Relaxed structures: Im-3m V(100) on Im-3m Fe(100)

1 cell of V(100) on 1 of Fe(100), with [010] along [001]; the film is strained by −4.2% and −4.2% in the plane and +4.0% along its normal. The learned potential PET-MAD placed the film on the substrate, for up to three pairs of terminations. DFT then relaxed up to 6 Å on each side of the interface, with the rest of the substrate held and the rest of the film rigid, and the same atoms of each slab alone.

The interface (Fe9V8), relaxed in r2SCAN+rVV10:
17
Lattice="2.855 0 0 0 2.855 0 0 0 38.4" pbc="T T F"
Fe 0 0 7.418
Fe 1.427 1.427 8.846
Fe 0 0 10.273
Fe 1.427 1.427 11.701
Fe 0 0 13.128
Fe 1.428 1.428 14.554
Fe 0.001 0.001 15.987
Fe 1.429 1.429 17.403
Fe 0.003 0.002 18.846
V 1.433 1.431 20.255
V 0.011 0.008 21.831
V 1.446 1.442 23.36
V 0.022 0.018 24.899
V 1.45 1.447 26.45
V 0.021 0.018 28.027
V 1.447 1.443 29.565
V 0.015 0.011 30.997

The strained slab of Im-3m V(100) alone (V8), relaxed in r2SCAN+rVV10:
8
Lattice="2.855 0 0 0 2.855 0 0 0 24" pbc="T T F"
V 1.445 1.443 6.665
V 0.023 0.02 8.105
V 1.452 1.449 9.616
V 0.026 0.023 11.208
V 1.454 1.451 12.755
V 0.025 0.023 14.332
V 1.451 1.447 15.871
V 0.018 0.015 17.302
